Relaxed surfaces of RhCuTe2 (P-3m1)

Miller indices refer to the conventional cell with roughly a = 4.2 Å, c = 5.4 Å. A slab's termination, or an adsorbate's site, needn't be the most stable one. Unless it was free, the lattice is the bulk crystal's, which may come from another functional.

A (0001) slab (6 Cu, 6 Rh and 12 Te atoms), relaxed in r2SCAN with the first 8 atoms held:
24
Lattice="4.1716 0 0 0 7.2255 0 0 0 29.1457" pbc="T T F"
Te 0 2.408 12.584
Te 2.086 6.021 12.584
Rh 0 0 13.855
Rh 2.086 3.613 13.855
Te 2.086 1.204 15.126
Te 0 4.817 15.126
Cu 0 0 16.562
Cu 2.086 3.613 16.562
Te 0.001 2.419 7.215
Te 2.087 6.027 7.213
Rh 0.001 0.008 8.509
Rh 2.087 3.622 8.514
Te 2.087 1.211 9.688
Te 0.001 4.828 9.69
Cu 4.171 0.01 11.153
Cu 2.086 3.617 11.153
Te 2.08 6.06 17.996
Te 0.071 2.33 18.124
Rh 2.173 3.654 19.14
Rh 4.146 7.082 19.242
Cu 2.028 0.838 20.392
Te 0.139 4.706 20.499
Cu 2.891 2.817 21.418
Te 4.146 0.728 21.873

A (02-21) slab (14 Cu, 14 Rh and 28 Te atoms), relaxed in r2SCAN:
56
Lattice="8.3432 0 0 -2.0858 11.4148 0 0 0 26.3345" pbc="T T F"
Te -0.057 9.789 7.4
Te 4.198 9.789 7.402
Rh 2.07 11.258 8.257
Rh 6.244 11.41 8.262
Te 6.148 1.568 8.421
Te 2.162 1.56 8.471
Te 4.152 4.992 8.785
Cu 2.067 8.72 8.832
Te -0.014 4.956 8.853
Cu 6.247 8.788 8.86
Cu -0.036 2.474 9.636
Rh 2.064 6.294 9.919
Rh 6.256 6.296 9.922
Cu 2.26 3.636 10.023
Cu 6.024 3.642 9.995
Te -0.009 7.88 10.472
Te 4.16 7.857 10.465
Te 6.258 11.032 10.795
Te 2.084 11.073 10.794
Rh 6.282 1.278 11.411
Rh 2.069 1.24 11.505
Te 4.165 2.785 12.155
Te 0.012 2.774 12.31
Cu 0.022 10.02 12.337
Cu 4.152 9.977 12.256
Te 2.075 5.832 12.498
Te 6.266 5.833 12.502
Rh -0.005 7.437 13.165
Rh 4.177 7.408 13.169
Te 2.097 9.013 13.836
Te 6.249 9.012 13.833
Te 6.245 0.656 14.025
Cu 4.149 4.825 13.998
Cu 0.019 4.868 14.079
Te 2.093 0.645 14.18
Rh 4.189 2.191 14.829
Rh -0.025 2.152 14.923
Te 2.087 3.772 15.54
Te 6.257 3.813 15.54
Te 0.011 6.988 15.87
Te 4.181 6.965 15.863
Cu -1.852 11.203 16.339
Cu 1.912 11.209 16.311
Rh 6.259 8.549 16.412
Rh 2.107 8.551 16.415
Cu 6.294 0.956 16.698
Cu 2.104 6.125 17.503
Cu 6.268 6.057 17.474
Te 0.02 9.853 17.55
Te 4.186 9.889 17.482
Te 0.109 1.862 17.913
Te 4.095 1.87 17.863
Rh 6.271 3.435 18.073
Rh 2.102 3.587 18.078
Te -0.027 5.056 18.933
Te 4.228 5.056 18.934
